Relaxed point defects in NaSbO3 (R-3)

Each is one defect in a periodic cell, named by the atoms that it adds and removes. Nearby atoms may have rearranged, and its site needn't be the most stable one. Unless it was free, the lattice is the bulk crystal's, which may come from another functional.

Sb in place of one O atom (Na12O35Sb13, charge +6, atomic moments summing to 0.7 μB), loosely relaxed in r2SCAN:
60
Lattice="-2.6562 -7.6677 5.3026 -7.9685 1.5335 5.3026 -7.9685 -1.5335 -5.3026" pbc="T T T"
O -9.843 -1.294 -3.88
Sb -8.198 -1.661 -2.943
O -9.048 -5.908 -1.498
O -8.464 -2.986 -1.526
O -11.629 -1.219 -1.492
Na -5.2 -3.419 -0.375
Na -10.63 -3.108 -0.418
Sb -5.34 -0.022 0.104
Na -10.612 -6.109 0.407
Na -2.534 -1.726 0.378
Na -8.158 -1.623 0.372
Na -13.27 -1.54 0.674
O -15.373 -1.619 1.449
O -12.703 -6.209 1.462
O -7.368 -5.984 1.461
O -14.955 -4.335 1.491
O -4.324 -4.333 1.522
O -12.202 -3.312 1.486
O -6.833 -3.094 1.514
O -10.003 -1.674 1.508
O -4.658 -1.393 1.533
O -6.872 0.161 1.534
O -12.179 0.332 1.501
O -9.657 -4.389 1.551
O -9.501 -8.058 1.699
Sb -7.832 -7.513 2.462
Sb -13.299 -4.594 2.497
Sb -7.961 -4.356 2.469
Sb -10.52 -0.117 2.511
Sb -2.631 -4.598 2.554
Sb -13.241 -7.609 2.726
Sb -15.925 -3.125 2.75
Sb -10.686 -3.114 2.755
Sb -5.269 -3.129 2.779
Sb -5.338 -0.017 2.93
O -11.523 -7.971 3.647
O -13.909 -6.097 3.725
O -6.437 -4.438 3.716
O -14.263 -3.352 3.75
O -11.291 -1.461 3.73
O -3.275 -6.05 3.796
O -11.751 -4.385 3.78
O -8.985 -3.322 3.79
O -3.611 -3.301 3.76
O -9.036 0.208 3.781
O -6.518 -7.93 3.933
O -8.62 -6.387 3.934
O -5.865 -1.59 3.888
Na -15.931 -6.107 4.645
Na -10.85 -6.073 4.845
Na -5.189 -5.957 4.854
Na -7.948 -1.541 4.895
Na -13.253 -4.62 5.678
Na -8.064 -4.363 5.72
O -7.141 -6.456 6.698
O -12.225 -6.365 6.838
O -10.006 -4.697 6.844
O -9.533 -1.78 6.825
Sb -10.684 -6.072 8.084
O -9.058 -6.406 9.191

Sb in place of one Na atom (Na11O36Sb13, charge +4), loosely relaxed in r2SCAN:
60
Lattice="-2.6562 -7.6677 5.3026 -7.9685 1.5335 5.3026 -7.9685 -1.5335 -5.3026" pbc="T T T"
O -9.632 -1.268 -3.559
Sb -7.946 -1.538 -2.653
O -9.031 -5.958 -1.481
O -11.725 -1.319 -1.493
O -8.494 -2.912 -1.195
O -6.448 -1.319 -1.221
O -8.856 -0.361 -1.199
Na -10.756 -3.138 -0.461
Na -5.068 -3.137 -0.518
Sb -7.939 -1.531 0.343
Na -10.608 -6.205 0.428
Na -13.321 -1.583 0.456
Na -2.551 -1.457 0.451
O -9.625 -4.374 1.445
O -7.044 -3.031 1.363
O -9.689 -1.56 1.371
O -4.644 -1.556 1.442
O -7.101 0.006 1.362
O -7.336 -6.198 1.517
O -4.307 -4.29 1.455
O -12.165 -3.277 1.496
O -12.584 -6.227 1.638
O -14.915 -4.349 1.565
O -12.328 0.213 1.597
O -9.526 -7.901 1.708
O -15.314 -1.59 1.725
Sb -7.979 -4.619 2.494
Sb -2.644 -4.584 2.547
Sb -10.586 0.04 2.516
Sb -5.281 -0.019 2.499
Sb -13.237 -4.598 2.577
Sb -10.579 -3.142 2.689
Sb -5.23 -3.012 2.673
Sb -13.335 -7.641 2.836
Sb -7.899 -7.632 2.823
Sb -15.891 -3.149 2.836
O -6.345 -4.349 3.541
O -11.126 -1.507 3.582
O -8.903 -3.326 3.695
O -5.939 -1.48 3.685
O -8.997 0.205 3.717
O -6.234 -7.938 3.808
O -13.873 -6.064 3.847
O -8.536 -6.057 3.802
O -3.305 -6.061 3.755
O -11.654 -4.361 3.776
O -14.209 -3.32 3.823
O -3.631 -3.325 3.75
Na -15.923 -6.181 4.881
Na -10.582 -5.969 4.854
Na -5.345 -6.028 4.865
Na -7.964 -1.563 4.854
Na -13.276 -4.571 5.721
Na -7.96 -4.561 5.749
O -12.224 -6.324 6.764
O -6.896 -6.33 6.83
O -10.013 -4.653 6.799
O -9.518 -1.68 6.918
Sb -10.69 -6.076 8.021
O -8.976 -6.404 8.876

Sb in place of one Na atom (Na11O36Sb13, charge +2), loosely relaxed in r2SCAN:
60
Lattice="-2.6562 -7.6677 5.3026 -7.9685 1.5335 5.3026 -7.9685 -1.5335 -5.3026" pbc="T T T"
O -9.638 -1.254 -3.752
Sb -7.951 -1.531 -2.787
O -9.014 -5.938 -1.531
O -8.573 -2.993 -1.492
O -6.357 -1.354 -1.507
O -11.638 -1.318 -1.508
Na -10.701 -3.121 -0.451
Na -5.164 -3.127 -0.479
Na -10.598 -6.145 0.422
Na -13.284 -1.53 0.457
Sb -7.936 -1.539 0.486
Na -2.62 -1.506 0.453
O -9.524 -7.878 1.541
O -12.622 -6.167 1.548
O -7.319 -6.176 1.545
O -14.934 -4.332 1.524
O -9.61 -4.331 1.51
O -4.338 -4.334 1.518
O -12.173 -3.248 1.529
O -6.968 -3.178 1.526
O -15.318 -1.587 1.541
O -9.844 -1.566 1.523
O -4.698 -1.577 1.506
O -7.01 0.149 1.537
O -12.264 0.24 1.544
Sb -2.638 -4.602 2.546
Sb -13.265 -4.583 2.556
Sb -7.971 -4.634 2.584
Sb -10.597 0.039 2.58
Sb -5.248 -0.001 2.583
Sb -7.934 -7.674 2.755
Sb -13.262 -7.637 2.761
Sb -15.925 -3.08 2.754
Sb -10.601 -3.101 2.754
Sb -5.262 -3.054 2.754
O -6.354 -4.381 3.715
O -11.178 -1.486 3.714
O -11.551 -7.923 3.808
O -6.265 -7.913 3.796
O -13.878 -6.067 3.787
O -8.58 -6.11 3.792
O -3.277 -6.072 3.773
O -11.681 -4.371 3.789
O -14.243 -3.301 3.773
O -8.925 -3.334 3.778
O -3.609 -3.329 3.771
O -5.903 -1.483 3.773
O -8.994 0.207 3.776
Na -15.912 -6.127 4.863
Na -5.306 -6.099 4.884
Na -10.611 -6.02 4.861
Na -7.949 -1.543 4.892
Na -13.267 -4.614 5.729
Na -7.941 -4.582 5.768
O -12.179 -6.361 6.813
O -6.897 -6.335 6.844
O -9.99 -4.671 6.826
O -9.555 -1.732 6.837
Sb -10.623 -6.107 8.072
O -8.924 -6.386 9.027

Sb in place of one Na atom (Na11O36Sb13, charge +3, atomic moments summing to 0.9 μB), loosely relaxed in r2SCAN:
60
Lattice="-2.6562 -7.6677 5.3026 -7.9685 1.5335 5.3026 -7.9685 -1.5335 -5.3026" pbc="T T T"
O -9.63 -1.252 -3.672
Sb -7.949 -1.533 -2.73
O -9.024 -5.949 -1.504
O -11.672 -1.324 -1.5
O -8.526 -2.964 -1.36
O -6.398 -1.322 -1.378
Na -10.73 -3.137 -0.453
Na -5.113 -3.142 -0.495
Na -10.606 -6.174 0.424
Sb -7.939 -1.532 0.417
Na -13.303 -1.551 0.454
Na -2.581 -1.485 0.45
O -7.005 -3.113 1.449
O -9.776 -1.559 1.45
O -7.329 -6.186 1.536
O -9.621 -4.351 1.478
O -14.93 -4.333 1.549
O -4.325 -4.319 1.488
O -12.173 -3.257 1.514
O -4.67 -1.573 1.473
O -7.049 0.083 1.457
O -9.522 -7.892 1.612
O -12.605 -6.192 1.594
O -15.32 -1.588 1.623
O -12.298 0.226 1.575
Sb -7.979 -4.627 2.542
Sb -2.64 -4.597 2.548
Sb -10.59 0.045 2.548
Sb -5.253 -0.014 2.543
Sb -13.256 -4.587 2.568
Sb -10.592 -3.118 2.72
Sb -5.247 -3.039 2.714
Sb -7.923 -7.654 2.795
Sb -13.288 -7.64 2.806
Sb -15.913 -3.105 2.805
O -6.353 -4.366 3.634
O -11.152 -1.492 3.649
O -8.917 -3.326 3.736
O -5.913 -1.484 3.732
O -8.994 0.206 3.746
O -6.248 -7.92 3.8
O -13.877 -6.065 3.817
O -8.568 -6.082 3.797
O -3.288 -6.074 3.761
O -11.671 -4.359 3.783
O -14.227 -3.308 3.802
O -3.622 -3.336 3.764
O -11.549 -7.974 3.939
Na -15.923 -6.154 4.871
Na -5.312 -6.075 4.883
Na -10.606 -5.984 4.855
Na -7.95 -1.548 4.888
Na -13.283 -4.602 5.726
Na -7.94 -4.57 5.758
O -12.196 -6.345 6.783
O -6.892 -6.332 6.841
O -9.995 -4.664 6.812
O -9.541 -1.702 6.883
Sb -10.65 -6.098 8.041
O -8.946 -6.401 8.953

One interstitial Na atom (Na27O78Sb26, charge +1), loosely relaxed in r2SCAN:
131
Lattice="-2.6562 10.7348 5.3026 10.6247 -3.0671 5.3026 7.9685 7.6677 -5.3026" pbc="T T T"
Sb 7.98 7.673 -2.761
O 4.307 7.903 -1.596
O 6.944 8.98 -1.597
O 4.335 4.328 -1.531
O 9.643 4.357 -1.522
O 7.328 6.206 -1.541
O 12.656 6.183 -1.53
O 9.554 7.889 -1.526
O 10.023 10.788 -1.533
O 6.901 12.442 -1.541
Na 5.298 6.047 -0.451
Na 15.937 6.136 -0.525
Na 2.661 1.537 -0.432
Na 10.633 6.132 -0.434
Na 8.055 10.768 -0.448
Na 5.306 15.34 -0.433
Na 5.313 9.203 0
Na 5.323 3.057 0.431
Na 10.626 3.06 0.429
Na 8.039 7.611 0.447
Na 13.262 7.676 0.407
Na 10.633 12.281 0.433
Na 2.574 7.635 0.457
Na 5.323 12.356 0.452
O 16.959 4.848 1.431
O 14.316 5.892 1.432
O 16.542 7.661 1.431
O 3.629 0.256 1.525
O 1.061 1.344 1.528
O 6.373 1.332 1.533
O 11.692 1.33 1.528
O 3.286 3.03 1.522
O 8.593 3.02 1.534
O 13.919 3.011 1.53
O 11.602 4.844 1.53
O 0.982 4.86 1.53
O 6.299 4.872 1.526
O 9.042 5.916 1.532
O 3.726 5.96 1.543
O 0.604 7.614 1.535
O 11.238 7.621 1.528
O 8.914 9.447 1.542
O 14.243 9.444 1.53
O 11.672 10.53 1.522
O 3.297 12.195 1.539
O 8.569 12.217 1.525
O 6.293 14.072 1.532
O 11.599 14.052 1.534
O 3.719 15.123 1.528
O 9.027 15.129 1.534
O 5.942 16.824 1.531
O 5.936 7.678 1.596
O 3.685 9.421 1.597
O 6.319 10.499 1.597
Sb 13.283 4.588 2.543
Sb 15.94 6.134 2.538
Sb 15.928 9.208 2.542
Sb 5.311 0 2.553
Sb 10.629 0.001 2.555
Sb 2.666 4.607 2.554
Sb 7.98 4.597 2.564
Sb -0.005 9.194 2.567
Sb 10.616 9.206 2.554
Sb 2.659 13.791 2.553
Sb 7.965 13.809 2.563
Sb 13.283 13.799 2.554
Sb 2.664 1.54 2.739
Sb 13.287 1.525 2.742
Sb 10.635 6.13 2.747
Sb 13.272 10.737 2.739
Sb 5.312 15.345 2.749
Sb 7.97 1.535 2.752
Sb -0.007 6.128 2.751
Sb 5.324 6.126 2.761
Sb 5.314 9.199 2.765
Sb 2.648 10.727 2.76
Sb 7.969 10.746 2.76
Sb 10.624 15.333 2.753
O 15.316 7.656 3.705
O 10.011 -1.483 3.774
O 6.905 0.209 3.773
O 12.227 0.205 3.772
O 4.335 1.28 3.77
O 9.655 1.284 3.773
O 7.349 3.12 3.779
O 12.683 3.118 3.78
O 4.263 4.798 3.773
O 9.58 4.806 3.781
O 1.677 5.875 3.775
O 7.009 5.89 3.773
O 12.337 5.888 3.76
O -0.626 7.705 3.783
O 10.014 7.714 3.774
O 1.601 9.388 3.775
O 12.208 9.42 3.77
O -0.969 10.479 3.781
O 9.65 10.491 3.772
O 14.953 10.461 3.778
O 2.031 12.311 3.772
O 7.332 12.323 3.774
O 12.66 12.314 3.771
O 4.253 14.012 3.774
O 9.561 14.001 3.778
O 14.88 14.002 3.773
O 12.306 15.077 3.773
O 4.712 7.673 3.873
O 6.938 9.441 3.872
O 4.294 10.485 3.871
Na 13.214 7.726 4.845
Na 5.311 3.057 4.874
Na 10.622 3.06 4.875
Na 2.64 7.654 4.903
Na 7.995 7.658 4.9
Na 5.311 12.287 4.902
Na 10.629 12.268 4.878
Na 10.65 0.009 5.706
Na 7.968 4.606 5.734
Na 0.006 9.195 5.736
Na 10.617 9.2 5.736
Na 13.282 13.779 5.706
Na 5.316 9.2 5.831
O 9.021 2.869 6.835
O 5.933 4.547 6.828
O 8.947 6.385 6.838
O 11.698 7.444 6.829
O 6.379 7.459 6.837
O 3.273 9.149 6.836
O 8.596 9.151 6.837
O 6.291 10.993 6.837
O 11.608 10.977 6.826
Sb 7.973 7.667 8.057

One Na vacancy (Na25O78Sb26, charge -1), loosely relaxed in r2SCAN:
129
Lattice="-2.6562 10.7348 5.3026 10.6247 -3.0671 5.3026 7.9685 7.6677 -5.3026" pbc="T T T"
Sb 7.967 7.669 -2.738
O 7.328 6.16 -1.595
O 9.593 7.87 -1.596
O 6.978 8.977 -1.596
O 4.36 4.375 -1.53
O 9.642 4.355 -1.544
O 12.622 6.192 -1.53
O 4.258 7.873 -1.543
O 9.996 10.777 -1.543
O 6.916 12.439 -1.529
Na 2.659 1.536 -0.433
Na 15.931 6.139 -0.434
Na 5.469 6.244 -0.367
Na 10.448 6.219 -0.366
Na 7.98 10.548 -0.369
Na 5.307 15.333 -0.433
Na 5.318 3.087 0.422
Na 10.62 3.094 0.433
Na 2.674 7.657 0.435
Na 13.257 7.665 0.421
Na 5.32 12.253 0.422
Na 10.6 12.254 0.435
O 3.649 0.265 1.495
O 1.051 1.333 1.497
O 6.372 1.333 1.532
O 11.683 1.34 1.545
O 3.278 3.036 1.514
O 8.587 3.02 1.546
O 13.901 3.019 1.534
O 16.911 4.848 1.498
O 0.971 4.854 1.535
O 11.601 4.851 1.548
O 3.708 5.929 1.549
O 14.322 5.925 1.514
O 0.626 7.615 1.546
O 16.536 7.632 1.495
O 3.627 9.456 1.546
O 14.25 9.456 1.532
O 11.682 10.531 1.545
O 3.275 12.217 1.532
O 8.587 12.225 1.547
O 6.296 14.045 1.513
O 11.588 14.051 1.545
O 3.712 15.109 1.495
O 9.026 15.133 1.534
O 5.936 16.826 1.497
O 6.274 4.835 1.569
O 9.048 5.901 1.555
O 5.894 7.617 1.555
O 11.267 7.62 1.569
O 8.956 9.488 1.554
O 6.356 10.552 1.569
Sb 5.304 0.005 2.556
Sb 10.628 0.007 2.566
Sb 2.652 4.604 2.566
Sb 7.97 4.616 2.575
Sb 13.276 4.599 2.566
Sb -0.001 9.195 2.567
Sb 5.318 9.192 2.575
Sb 10.608 9.198 2.574
Sb 15.934 9.195 2.557
Sb 2.659 13.806 2.557
Sb 7.968 13.802 2.565
Sb 13.27 13.804 2.567
Sb 2.652 1.539 2.707
Sb 15.932 6.131 2.707
Sb 5.314 15.337 2.707
Sb 7.964 1.538 2.755
Sb 13.289 1.543 2.761
Sb -0.002 6.122 2.761
Sb 5.31 6.144 2.769
Sb 10.616 6.13 2.768
Sb 2.656 10.736 2.755
Sb 7.973 10.731 2.767
Sb 13.275 10.732 2.755
Sb 10.61 15.342 2.761
O 10.001 -1.482 3.778
O 6.901 0.204 3.777
O 12.228 0.208 3.784
O 4.332 1.297 3.752
O 9.648 1.283 3.784
O 7.345 3.114 3.788
O 12.655 3.114 3.788
O 4.244 4.806 3.792
O 9.563 4.802 3.816
O 1.676 5.885 3.787
O 6.985 5.879 3.804
O 12.306 5.877 3.792
O -0.627 7.709 3.784
O 4.685 7.72 3.816
O 10.007 7.714 3.804
O 15.302 7.707 3.753
O 1.594 9.406 3.785
O 6.905 9.414 3.804
O 12.221 9.408 3.789
O -0.978 10.482 3.779
O 4.33 10.485 3.788
O 9.65 10.484 3.815
O 14.962 10.479 3.777
O 2.034 12.323 3.778
O 7.348 12.323 3.791
O 12.655 12.318 3.784
O 4.265 14.003 3.753
O 9.565 14.007 3.786
O 14.873 14.007 3.779
O 12.297 15.09 3.783
Na 5.303 3.065 4.881
Na 10.625 3.07 4.889
Na 2.655 7.666 4.889
Na 7.965 7.671 4.872
Na 13.285 7.664 4.881
Na 5.311 12.278 4.881
Na 10.618 12.271 4.888
Na 10.618 0.006 5.737
Na 7.962 4.6 5.739
Na 0.003 9.202 5.738
Na 5.311 9.207 5.74
Na 10.626 9.199 5.739
Na 13.276 13.797 5.738
O 9.023 2.869 6.846
O 5.932 4.557 6.845
O 8.939 6.382 6.844
O 6.365 7.469 6.844
O 11.677 7.463 6.845
O 3.281 9.152 6.846
O 8.593 9.155 6.844
O 6.289 10.987 6.845
O 11.593 10.985 6.846
Sb 7.965 7.669 8.056
